Relaxed structures from a DFT study of these cases:
- bis(diethylamino)silane adsorbed on bare W(110)
- the reaction SiH2(NEt2)2 → SiH(NEt2)2* + H* (SiH2(NEt2)2 = bis(diethylamino)silane) on bare W(110)
- the reaction SiH2(NEt2)2 → SiH2(NEt2)* + NEt2* (SiH2(NEt2)2 = bis(diethylamino)silane) on bare W(110)

They can include metastable forms and reference structures, such as a clean host or a free molecule. Learned potentials proposed many of the starting structures, and made any amorphous part.

A slab (C8H22N2SiW64), relaxed in r2SCAN+rVV10 with the first 32 atoms held:
97
Lattice="10.9511 0 0 -3.6504 10.3248 0 0 0 30" pbc="T T F"
W 0.913 1.291 6
W 3.65 1.291 6
W 6.388 1.291 6
W 9.126 1.291 6
W 0 3.872 6
W 2.738 3.872 6
W 5.476 3.872 6
W 8.213 3.872 6
W -0.913 6.453 6
W 1.825 6.453 6
W 4.563 6.453 6
W 7.301 6.453 6
W -1.825 9.034 6
W 0.913 9.034 6
W 3.65 9.034 6
W 6.388 9.034 6
W 0 0 8.235
W 2.738 0 8.235
W 5.476 0 8.235
W 8.213 0 8.235
W -0.913 2.581 8.235
W 1.825 2.581 8.235
W 4.563 2.581 8.235
W 7.301 2.581 8.235
W -1.825 5.162 8.235
W 0.913 5.162 8.235
W 3.65 5.162 8.235
W 6.388 5.162 8.235
W -2.738 7.744 8.235
W 0 7.744 8.235
W 2.738 7.744 8.235
W 5.476 7.744 8.235
W 2.721 3.85 10.445
W 6.405 9.057 10.445
W 0.913 1.29 10.487
W 3.655 1.284 10.477
W 6.388 1.291 10.47
W 9.12 1.298 10.478
W -0.008 3.874 10.478
W 5.473 3.879 10.487
W 8.197 3.883 10.49
W -0.912 6.453 10.472
W 1.832 6.454 10.489
W 4.564 6.453 10.461
W 7.295 6.453 10.487
W -1.816 9.031 10.478
W 0.93 9.022 10.49
W 3.653 9.027 10.487
W 0.008 0.009 12.625
W 5.48 0 12.646
W 8.206 0.029 12.624
W -0.914 2.584 12.647
W 1.818 2.572 12.628
W 4.564 2.55 12.622
W 3.626 5.13 12.62
W -1.826 5.17 12.648
W 0.882 5.155 12.627
W -2.705 7.746 12.628
W 5.507 7.782 12.62
W -0.909 10.323 12.648
W 7.293 2.58 12.654
W 0.002 7.736 12.656
W 6.419 5.14 12.766
W 2.705 7.764 12.765
H 3.595 5.118 14.444
Si 4.579 6.47 14.52
H 5.559 7.833 14.451
H 7.221 3.059 15.189
H 4.212 9.268 15.229
N 5.912 5.465 15.254
N 3.215 7.43 15.251
H 0.513 7.888 15.34
H 4.763 3.722 15.357
H 1.948 5.78 15.436
H 7.207 7.096 15.445
H 7.96 5.545 15.718
H 2.536 9.357 15.706
C 3.452 8.773 15.839
C 5.545 4.202 15.949
C 7.057 6.128 15.929
C 2.179 6.678 16.012
C 6.692 3.228 16.137
C 0.897 7.446 16.268
H 6.299 2.266 16.471
H 0.137 6.759 16.645
H 7.436 3.568 16.858
H 5.105 4.441 16.926
H 2.605 6.345 16.968
H 1.018 8.253 16.993
C 3.887 8.795 17.294
C 6.895 6.313 17.432
H 4.865 8.333 17.419
H 3.974 9.834 17.619
H 5.924 6.742 17.68
H 7.666 6.993 17.796
H 6.991 5.376 17.982
H 3.179 8.297 17.958

A slab (C8H22N2SiW64), relaxed in r2SCAN+rVV10 with the first 32 atoms held:
97
Lattice="10.9511 0 0 -3.6504 10.3248 0 0 0 30" pbc="T T F"
W 0.913 1.291 6
W 3.65 1.291 6
W 6.388 1.291 6
W 9.126 1.291 6
W 0 3.872 6
W 2.738 3.872 6
W 5.476 3.872 6
W 8.213 3.872 6
W -0.913 6.453 6
W 1.825 6.453 6
W 4.563 6.453 6
W 7.301 6.453 6
W -1.825 9.034 6
W 0.913 9.034 6
W 3.65 9.034 6
W 6.388 9.034 6
W 0 0 8.235
W 2.738 0 8.235
W 5.476 0 8.235
W 8.213 0 8.235
W -0.913 2.581 8.235
W 1.825 2.581 8.235
W 4.563 2.581 8.235
W 7.301 2.581 8.235
W -1.825 5.162 8.235
W 0.913 5.162 8.235
W 3.65 5.162 8.235
W 6.388 5.162 8.235
W -2.738 7.744 8.235
W 0 7.744 8.235
W 2.738 7.744 8.235
W 5.476 7.744 8.235
W 0.908 1.295 10.48
W 3.645 1.292 10.48
W 6.381 1.272 10.454
W 9.124 1.297 10.486
W -0.009 3.874 10.484
W 2.737 3.873 10.469
W 5.483 3.869 10.485
W 8.203 3.88 10.466
W 4.577 6.442 10.486
W 7.307 6.449 10.485
W -0.901 6.468 10.454
W 1.83 6.45 10.476
W -1.83 9.04 10.481
W 0.913 9.033 10.486
W 3.654 9.03 10.477
W 6.387 9.035 10.472
W 1.819 2.577 12.641
W 4.539 2.571 12.616
W 0.927 5.158 12.632
W 3.638 5.159 12.646
W 0.004 7.75 12.628
W 2.741 7.748 12.64
W -2.743 7.769 12.623
W 5.478 7.759 12.639
W 1.824 10.32 12.631
W 4.574 10.307 12.641
W -0.002 0.007 12.652
W 2.736 0 12.65
W -0.888 2.563 12.668
W 7.301 2.557 12.663
W -1.808 5.178 12.672
W 6.339 5.195 12.761
H 7.143 2.578 14.467
H -1.872 5.328 14.489
Si 8.082 3.968 14.63
H 3.82 5.323 15.036
N 6.586 4.977 15.079
H 5.358 3.285 15.228
H 0.632 4.256 15.332
H 7.695 6.737 15.303
H 5.978 6.94 15.563
C 5.532 4.203 15.796
C 6.825 6.274 15.774
H 10.215 0.868 15.867
H 7.816 1.595 16.016
N 8.977 3.321 15.971
C 4.215 4.924 15.985
H 0.758 2.89 16.431
C 0.45 3.933 16.363
H 3.472 4.223 16.367
C 8.589 2.071 16.625
H -1.249 5.195 16.58
C -1.016 4.136 16.725
H 4.278 5.775 16.665
C 9.724 1.076 16.823
H 5.924 3.898 16.775
H 1.082 4.536 17.021
H 9.325 0.138 17.215
C 7.048 6.177 17.279
H -0.478 1.44 17.528
H 7.787 5.415 17.53
H 8.13 2.298 17.601
H 7.419 7.138 17.64
H -1.166 3.934 17.794
H 6.132 5.95 17.825

A slab (C8H22N2SiW64), relaxed in r2SCAN+rVV10 with the first 32 atoms held:
97
Lattice="10.9511 0 0 -3.6504 10.3248 0 0 0 30" pbc="T T F"
W 0.913 1.291 6
W 3.65 1.291 6
W 6.388 1.291 6
W 9.126 1.291 6
W 0 3.872 6
W 2.738 3.872 6
W 5.476 3.872 6
W 8.213 3.872 6
W -0.913 6.453 6
W 1.825 6.453 6
W 4.563 6.453 6
W 7.301 6.453 6
W -1.825 9.034 6
W 0.913 9.034 6
W 3.65 9.034 6
W 6.388 9.034 6
W 0 0 8.235
W 2.738 0 8.235
W 5.476 0 8.235
W 8.213 0 8.235
W -0.913 2.581 8.235
W 1.825 2.581 8.235
W 4.563 2.581 8.235
W 7.301 2.581 8.235
W -1.825 5.162 8.235
W 0.913 5.162 8.235
W 3.65 5.162 8.235
W 6.388 5.162 8.235
W -2.738 7.744 8.235
W 0 7.744 8.235
W 2.738 7.744 8.235
W 5.476 7.744 8.235
W 0.913 1.29 10.486
W 3.654 1.287 10.475
W 6.387 1.291 10.471
W 9.121 1.296 10.482
W -0.006 3.873 10.481
W 2.73 3.854 10.456
W 5.471 3.877 10.483
W 8.209 3.875 10.479
W 1.832 6.45 10.488
W -0.913 6.454 10.471
W 4.551 6.46 10.467
W 7.294 6.455 10.483
W -1.819 9.032 10.475
W 0.927 9.023 10.485
W 3.657 9.03 10.486
W 6.401 9.048 10.455
W 0.005 0.002 12.628
W 2.74 0.002 12.637
W 5.477 0.015 12.637
W 8.208 0.025 12.622
W 1.824 2.577 12.631
W 4.574 2.568 12.638
W 7.299 2.591 12.649
W 10.036 2.583 12.649
W 0.889 5.153 12.619
W 9.118 5.16 12.648
W -2.721 7.738 12.634
W -0.015 7.74 12.65
W 3.651 5.142 12.673
W 6.412 5.147 12.656
W 5.496 7.755 12.674
W 2.686 7.775 12.762
H 3.511 5.175 14.484
H 5.41 7.959 14.477
Si 4.446 6.574 14.65
N 2.944 7.573 15.082
H 0.224 8.015 15.056
H 4.04 9.35 15.25
H 1.692 5.902 15.255
H 2.333 9.53 15.58
H 5.77 3.293 15.669
H 6.955 7.23 15.687
C 1.883 6.821 15.814
C 3.197 8.878 15.76
H 7.396 5.577 16.026
N 5.324 5.987 16.022
C 0.581 7.573 16.001
C 6.703 6.378 16.321
H -0.192 6.887 16.35
H 3.801 4.635 16.454
C 5.653 3.597 16.714
H 0.66 8.4 16.708
C 4.81 4.863 16.806
H 2.273 6.524 16.795
H 6.65 3.732 17.138
C 3.498 8.785 17.249
H 5.165 2.784 17.256
H 4.289 8.059 17.438
H 3.837 9.762 17.6
C 6.949 6.742 17.779
H 2.626 8.505 17.84
H 4.705 5.163 17.858
H 7.99 7.049 17.902
H 6.315 7.571 18.099
H 6.774 5.9 18.45

A slab (C8H22N2SiW64), relaxed in r2SCAN+rVV10 with the first 32 atoms held:
97
Lattice="10.9511 0 0 -3.6504 10.3248 0 0 0 30" pbc="T T F"
W 0.913 1.291 6
W 3.65 1.291 6
W 6.388 1.291 6
W 9.126 1.291 6
W 0 3.872 6
W 2.738 3.872 6
W 5.476 3.872 6
W 8.213 3.872 6
W -0.913 6.453 6
W 1.825 6.453 6
W 4.563 6.453 6
W 7.301 6.453 6
W -1.825 9.034 6
W 0.913 9.034 6
W 3.65 9.034 6
W 6.388 9.034 6
W 0 0 8.235
W 2.738 0 8.235
W 5.476 0 8.235
W 8.213 0 8.235
W -0.913 2.581 8.235
W 1.825 2.581 8.235
W 4.563 2.581 8.235
W 7.301 2.581 8.235
W -1.825 5.162 8.235
W 0.913 5.162 8.235
W 3.65 5.162 8.235
W 6.388 5.162 8.235
W -2.738 7.744 8.235
W 0 7.744 8.235
W 2.738 7.744 8.235
W 5.476 7.744 8.235
W 5.491 3.893 10.446
W -1.841 9.012 10.445
W 0.92 1.29 10.487
W 3.65 1.29 10.461
W 6.381 1.291 10.488
W 9.125 1.291 10.472
W 0.017 3.86 10.491
W 2.74 3.864 10.488
W 8.223 3.87 10.478
W -0.906 6.445 10.479
W 1.825 6.453 10.471
W 4.559 6.46 10.478
W 7.301 6.453 10.489
W 0.91 9.041 10.486
W 3.634 9.046 10.491
W 6.379 9.037 10.479
W -0.911 2.574 12.648
W 4.587 2.614 12.624
W 7.331 2.589 12.625
W -1.822 5.159 12.649
W 3.648 5.194 12.623
W 6.395 5.17 12.628
W 0.006 7.714 12.624
W 2.732 7.743 12.646
W 5.472 7.744 12.65
W 8.206 7.734 12.626
W -0.942 10.285 12.623
W 7.269 10.322 12.626
W 8.21 0.009 12.655
W 0.921 5.163 12.654
W 1.796 2.603 12.766
W 1.856 10.306 12.764
H 4.609 2.63 14.449
Si 3.636 1.271 14.524
H -0.988 10.23 14.455
H 1.011 4.706 15.204
N 5.009 0.319 15.252
N 2.292 2.267 15.252
H 0.322 8.828 15.29
H 4.07 10.212 15.281
H 0.974 0.65 15.391
H 6.269 1.977 15.423
H 3.447 4.005 15.389
H 0.237 2.205 15.681
H 2.02 8.701 15.675
C 1.128 1.606 15.896
C 1.126 9.307 15.854
C 6.054 1.073 15.996
C 2.657 3.521 15.967
C 7.347 0.312 16.222
C 1.513 4.499 16.158
H 1.909 5.444 16.533
H 8.106 1.001 16.597
H 3.086 3.265 16.945
H 0.749 4.144 16.851
H 3.595 9.816 16.933
H 5.646 1.396 16.963
C 0.778 9.303 17.334
C 1.256 1.385 17.396
H -0.13 9.873 17.528
H 2.187 0.878 17.648
H 0.594 8.274 17.649
H 0.43 0.756 17.733
H 1.22 2.315 17.963
H 1.576 9.706 17.959

A slab (C8H22N2SiW64), relaxed in r2SCAN+rVV10 with the first 32 atoms held:
97
Lattice="10.9511 0 0 -3.6504 10.3248 0 0 0 30" pbc="T T F"
W 0.913 1.291 6
W 3.65 1.291 6
W 6.388 1.291 6
W 9.126 1.291 6
W 0 3.872 6
W 2.738 3.872 6
W 5.476 3.872 6
W 8.213 3.872 6
W -0.913 6.453 6
W 1.825 6.453 6
W 4.563 6.453 6
W 7.301 6.453 6
W -1.825 9.034 6
W 0.913 9.034 6
W 3.65 9.034 6
W 6.388 9.034 6
W 0 0 8.235
W 2.738 0 8.235
W 5.476 0 8.235
W 8.213 0 8.235
W -0.913 2.581 8.235
W 1.825 2.581 8.235
W 4.563 2.581 8.235
W 7.301 2.581 8.235
W -1.825 5.162 8.235
W 0.913 5.162 8.235
W 3.65 5.162 8.235
W 6.388 5.162 8.235
W -2.738 7.744 8.235
W 0 7.744 8.235
W 2.738 7.744 8.235
W 5.476 7.744 8.235
W 0.919 1.286 10.48
W 3.667 1.292 10.476
W 6.397 1.298 10.469
W 9.128 1.29 10.474
W 0.006 3.869 10.481
W 2.734 3.875 10.474
W 5.475 3.874 10.482
W 8.214 3.872 10.486
W -0.918 6.434 10.458
W 1.819 6.458 10.482
W 4.563 6.454 10.476
W 7.297 6.453 10.481
W -1.824 9.014 10.462
W 0.906 9.05 10.483
W 3.637 9.043 10.485
W 6.387 9.037 10.468
W 8.225 0.007 12.624
W 10.934 0.004 12.641
W -0.907 2.584 12.645
W 4.568 2.594 12.617
W 7.3 2.582 12.64
W 0.922 5.146 12.647
W -1.823 5.163 12.633
W 3.651 5.164 12.647
W 2.774 7.73 12.631
W 5.485 7.742 12.637
W 8.197 7.741 12.627
W 2.712 0.042 12.677
W 1.816 2.603 12.651
W 6.392 5.167 12.653
W 0.007 7.732 12.682
W 5.499 0.004 12.755
H 2.756 0.387 14.464
H 0.475 7.634 14.469
Si -0.073 9.221 14.739
H 2.61 8.117 14.958
N 1.59 9.961 15.051
H 7.056 1.698 15.281
H 4.494 1.565 15.383
H 3.59 9.465 15.494
H -3.43 9.845 15.49
C 2.599 9.016 15.603
C 5.155 0.865 15.905
H -0.603 6.849 16.091
C 6.481 1.537 16.201
H -2.294 7.271 16.155
N -0.933 8.901 16.202
H 2.267 0.593 16.469
C -1.308 7.533 16.569
C -3.232 9.846 16.568
H 6.295 2.513 16.651
H 4.66 0.6 16.848
C -1.736 9.95 16.835
H 7.103 0.959 16.886
H -0.105 0.373 17.009
C 2.368 8.541 17.028
H 7.288 8.931 16.98
H 1.415 8.024 17.126
H 3.169 7.848 17.295
H 2.385 9.364 17.745
H -1.551 9.951 17.917
C -1.31 7.283 18.071
H -1.49 6.225 18.264
H -0.353 7.557 18.521
H -2.093 7.847 18.579

A slab (C8H22N2SiW64), relaxed in r2SCAN+rVV10 with the first 32 atoms held:
97
Lattice="10.9511 0 0 -3.6504 10.3248 0 0 0 30" pbc="T T F"
W 0.913 1.291 6
W 3.65 1.291 6
W 6.388 1.291 6
W 9.126 1.291 6
W 0 3.872 6
W 2.738 3.872 6
W 5.476 3.872 6
W 8.213 3.872 6
W -0.913 6.453 6
W 1.825 6.453 6
W 4.563 6.453 6
W 7.301 6.453 6
W -1.825 9.034 6
W 0.913 9.034 6
W 3.65 9.034 6
W 6.388 9.034 6
W 0 0 8.235
W 2.738 0 8.235
W 5.476 0 8.235
W 8.213 0 8.235
W -0.913 2.581 8.235
W 1.825 2.581 8.235
W 4.563 2.581 8.235
W 7.301 2.581 8.235
W -1.825 5.162 8.235
W 0.913 5.162 8.235
W 3.65 5.162 8.235
W 6.388 5.162 8.235
W -2.738 7.744 8.235
W 0 7.744 8.235
W 2.738 7.744 8.235
W 5.476 7.744 8.235
W 7.314 6.477 10.448
W 0.905 1.291 10.474
W 3.636 1.276 10.453
W 6.382 1.298 10.488
W 9.11 1.303 10.489
W 0.002 3.869 10.471
W 2.745 3.869 10.483
W 5.49 3.867 10.471
W 8.213 3.878 10.487
W -0.906 6.449 10.483
W 1.831 6.449 10.481
W 4.566 6.448 10.485
W -1.825 9.041 10.48
W 0.914 9.028 10.479
W 3.651 9.036 10.471
W 6.382 9.039 10.474
W -0.897 2.591 12.64
W 1.807 2.587 12.638
W -1.791 5.153 12.64
W 0.002 7.732 12.646
W 2.728 7.74 12.649
W 8.192 7.747 12.642
W 5.44 7.756 12.636
W -0.924 10.316 12.623
W 1.819 10.304 12.619
W 7.293 10.316 12.636
W 4.54 2.574 12.661
W 0.923 5.162 12.651
W 3.642 5.186 12.67
W 6.389 5.188 12.677
W 4.558 10.318 12.651
W 7.339 2.553 12.779
H 7.843 6.063 13.718
H 4.603 2.55 14.488
Si 5.667 3.834 14.637
H 8.328 0.222 15.007
N 7.056 2.679 15.094
H 5.865 0.962 15.23
H 8.32 4.324 15.336
H 5.5 6.439 15.517
H 9.11 2.782 15.586
C 6.682 1.42 15.796
C 8.191 3.343 15.799
H 2.189 4.088 15.9
C 7.808 0.421 15.96
N 4.888 4.525 16.019
H 3.855 6.365 16.099
C 4.864 5.966 16.272
H 3.761 9.794 16.313
H 8.584 0.759 16.65
H 4.14 2.67 16.583
H 6.28 1.67 16.786
C 4.062 3.71 16.91
C 2.591 4.107 16.917
C 8.008 3.514 17.301
H 2.438 5.108 17.323
H 2.019 3.406 17.529
H 7.045 3.972 17.526
H 8.796 4.169 17.677
C 5.34 6.373 17.659
H 8.077 2.571 17.845
H 6.372 6.066 17.832
H 5.292 7.459 17.754
H 4.462 3.74 17.934
H 4.718 5.947 18.45

A slab (C8H22N2SiW64), relaxed in r2SCAN+rVV10 with the first 32 atoms held:
97
Lattice="10.9511 0 0 -3.6504 10.3248 0 0 0 30" pbc="T T F"
W 0.913 1.291 6
W 3.65 1.291 6
W 6.388 1.291 6
W 9.126 1.291 6
W 0 3.872 6
W 2.738 3.872 6
W 5.476 3.872 6
W 8.213 3.872 6
W -0.913 6.453 6
W 1.825 6.453 6
W 4.563 6.453 6
W 7.301 6.453 6
W -1.825 9.034 6
W 0.913 9.034 6
W 3.65 9.034 6
W 6.388 9.034 6
W 0 0 8.235
W 2.738 0 8.235
W 5.476 0 8.235
W 8.213 0 8.235
W -0.913 2.581 8.235
W 1.825 2.581 8.235
W 4.563 2.581 8.235
W 7.301 2.581 8.235
W -1.825 5.162 8.235
W 0.913 5.162 8.235
W 3.65 5.162 8.235
W 6.388 5.162 8.235
W -2.738 7.744 8.235
W 0 7.744 8.235
W 2.738 7.744 8.235
W 5.476 7.744 8.235
W -0.904 6.468 10.449
W 0.903 1.299 10.479
W 3.643 1.289 10.479
W 6.377 1.269 10.454
W 9.12 1.291 10.486
W -0.013 3.875 10.479
W 2.73 3.868 10.465
W 5.473 3.866 10.484
W 8.191 3.873 10.47
W 1.838 6.449 10.47
W 4.585 6.44 10.499
W 7.295 6.449 10.502
W -1.823 9.048 10.468
W 0.909 9.032 10.478
W 3.668 9.026 10.485
W 6.386 9.038 10.471
W 2.742 0.021 12.638
W 10.93 0.009 12.635
W 1.791 2.579 12.635
W 4.534 2.594 12.611
W 0.923 5.16 12.618
W 2.747 7.748 12.622
W -2.709 7.78 12.603
W 0.022 7.761 12.615
W 5.469 0.007 12.651
W 7.256 2.569 12.691
W 10.027 2.561 12.672
W 3.635 5.145 12.663
W -1.782 5.193 12.674
W 4.593 10.282 12.653
W 6.409 5.191 12.809
W 5.462 7.715 12.759
H 6.943 0.892 13.732
Si 8.197 3.881 14.515
H -1.612 5.173 14.487
N 6.031 6.646 14.564
H 8.076 7.351 14.622
H 3.207 5.64 14.659
H 4.463 4.347 15.067
C 7.204 7.181 15.299
C 4.008 5.293 15.37
H 6.458 9.202 15.495
C 5.03 6.364 15.64
H 0.077 3.665 15.81
H 4.519 7.298 15.901
H 7.599 6.388 15.95
C 6.967 8.449 16.104
H 6.501 2.648 16.194
N 8.257 3.748 16.222
H 8.385 0.997 16.334
H 3.413 5.098 16.267
H -3.021 8.86 16.413
H 5.594 6.048 16.528
C -0.265 3.569 16.845
H -1.466 5.343 16.794
C 7.344 2.811 16.874
C 9.35 4.282 17.033
H 6.375 8.26 17
H -0.34 2.505 17.071
C 7.96 1.462 17.226
H 0.496 4.01 17.495
H 7.194 0.795 17.63
H 6.941 3.288 17.777
H 8.747 1.561 17.975
H 9.038 4.236 18.083
